Relaxed structures: In0.4375Ga0.5625As0.625P0.375/In0.4375Al0.375Ga0.1875P on GaAs0.875P0.125(001)

Each layer is strained to the substrate's lattice, and an alloy is one quasirandom cell.

Bulk In0.4375Ga0.5625As0.625P0.375, strained in its (001) plane (10 As, 9 Ga, 7 In and 6 P atoms), relaxed in r2SCAN+rVV10:
32
Lattice="7.9535 0 0 0 7.9535 0 0 0 11.781" pbc="T T T"
In 7.892 0.06 0.736
In 4.033 0.05 0.758
Ga 3.995 3.91 0.805
In 7.946 3.921 0.784
P 2.088 3.877 2.212
P 5.873 3.867 2.228
As 1.973 0.091 2.331
P 5.977 0.112 2.351
Ga 5.978 2.031 3.695
Ga 1.979 2.075 3.741
In 5.962 5.93 3.692
In 1.987 5.877 3.75
P 7.927 2.116 5.05
As 4.008 2.013 5.159
P 7.93 5.844 5.245
As 3.996 5.961 5.36
In 7.929 0.052 6.549
Ga 4.002 0.062 6.643
Ga 7.881 3.928 6.59
Ga 4.042 3.931 6.679
As 1.968 3.882 7.959
As 2.07 0.103 8.072
P 5.976 3.952 8.051
As 5.883 0.001 8.166
Ga 2.019 2.033 9.511
Ga 5.942 2.063 9.48
In 2.019 5.931 9.537
Ga 5.932 5.867 9.495
As 7.949 2.01 10.835
As 3.989 2.103 10.951
As 7.842 5.95 10.979
As 4.082 5.841 11.102

Bulk In0.4375Al0.375Ga0.1875P, strained in its (001) plane (6 Al, 3 Ga, 7 In and 16 P atoms), relaxed in r2SCAN+rVV10:
32
Lattice="7.9535 0 0 0 7.9535 0 0 0 11.2978" pbc="T T T"
Al 3.994 4.022 0.731
Al 7.935 4.028 0.724
Al 3.995 7.901 0.738
In 7.93 7.895 0.733
P 1.988 4.089 2.002
P 5.963 3.994 2.094
P 2.094 7.847 2.114
P 5.851 7.948 2.206
In 2.023 2.025 3.478
Al 5.93 2.025 3.489
Ga 2.025 5.932 3.467
Al 5.937 5.939 3.473
P 0.007 5.963 4.715
P 3.979 5.854 4.829
P 7.856 1.986 4.852
P 4.076 2.097 4.969
Al 3.988 4.03 6.33
In 7.941 4.028 6.329
In 3.99 7.901 6.329
In 7.942 7.897 6.328
P 2.095 4.074 7.746
P 5.855 4.088 7.765
P 1.989 7.856 7.86
P 5.966 7.851 7.88
In 2.023 2.022 9.232
In 5.927 2.026 9.234
Ga 2.022 5.93 9.224
Ga 5.935 5.933 9.226
P 7.943 5.853 10.511
P 3.992 5.96 10.62
P 0 2.093 10.712
P 3.973 1.985 10.824

A superlattice of the two layers (11 Al, 13 As, 16 Ga, 21 In and 35 P atoms), relaxed in r2SCAN:
96
Lattice="7.9535 0 0 0 7.9535 0 0 0 34.6209" pbc="T T T"
In 4.02 0.016 0.744
In 7.907 0.017 0.704
In 7.942 3.955 0.737
Ga 3.994 3.945 0.769
P 2.082 3.88 2.176
P 5.875 3.912 2.197
As 1.969 0.095 2.32
P 5.982 0.086 2.317
Ga 5.98 2.037 3.636
Ga 1.976 2.085 3.716
In 1.986 5.874 3.728
In 5.964 5.939 3.702
P 7.92 2.119 5.022
As 4.014 2.017 5.127
P 7.939 5.848 5.239
As 3.987 5.963 5.352
In 7.93 0.06 6.537
Ga 4 0.069 6.628
Ga 7.881 3.927 6.575
Ga 4.041 3.929 6.665
As 1.968 3.881 7.951
P 5.976 3.954 8.04
As 2.07 0.108 8.065
As 5.882 0.003 8.155
Ga 2.019 2.035 9.509
Ga 5.944 2.066 9.472
In 2.018 5.933 9.535
Ga 5.932 5.867 9.49
As 7.949 2.015 10.834
As 3.992 2.105 10.948
As 7.84 5.95 10.984
As 4.084 5.837 11.105
In 4.04 0.054 12.536
In 7.887 0.066 12.52
Ga 3.995 3.904 12.595
In 7.948 3.919 12.576
P 2.088 3.877 14.01
P 5.875 3.851 14.027
As 1.977 0.093 14.101
P 5.975 0.13 14.142
Ga 5.974 2.029 15.529
Ga 1.98 2.059 15.53
In 1.996 5.893 15.538
In 5.966 5.935 15.455
P 7.951 2.111 16.871
As 3.977 2.001 16.988
P 7.924 5.853 17.016
As 4.017 5.97 17.139
In 7.931 0.034 18.369
Al 7.927 3.954 18.379
Al 3.997 0.035 18.468
Al 4.004 3.955 18.467
P 1.971 4.031 19.692
P 5.985 3.937 19.802
P 2.073 7.892 19.805
P 5.878 0.037 19.901
Ga 2.01 5.927 21.118
Al 5.948 5.936 21.132
In 2.01 2.021 21.23
Al 5.944 2.017 21.236
P 0.005 5.959 22.4
P 3.977 5.85 22.491
P 7.854 1.984 22.605
P 4.077 2.092 22.695
Al 3.988 4.04 24.03
In 7.939 4.042 24.047
In 3.99 7.882 24.028
In 7.942 7.878 24.045
P 2.098 4.078 25.459
P 5.85 4.093 25.479
P 5.961 7.845 25.594
P 1.994 7.851 25.572
In 2.023 2.02 26.949
Ga 2.023 5.931 26.941
Ga 5.932 5.933 26.945
In 5.926 2.025 26.953
P 7.943 5.852 28.225
P 3.989 5.959 28.334
P 0 2.089 28.444
P 3.972 1.981 28.555
Al 3.989 4.032 29.748
Al 7.937 4.038 29.745
Al 3.993 7.887 29.762
In 7.928 7.88 29.763
P 1.99 4.112 31.029
P 5.958 4.016 31.106
P 2.097 7.817 31.146
P 5.844 7.921 31.237
In 2.029 2.021 32.455
Al 5.925 2.032 32.458
Ga 2.032 5.925 32.549
Al 5.932 5.924 32.544
P 7.851 1.996 33.788
P 0.002 5.952 33.806
P 4.079 2.099 33.929
P 3.985 5.846 33.948
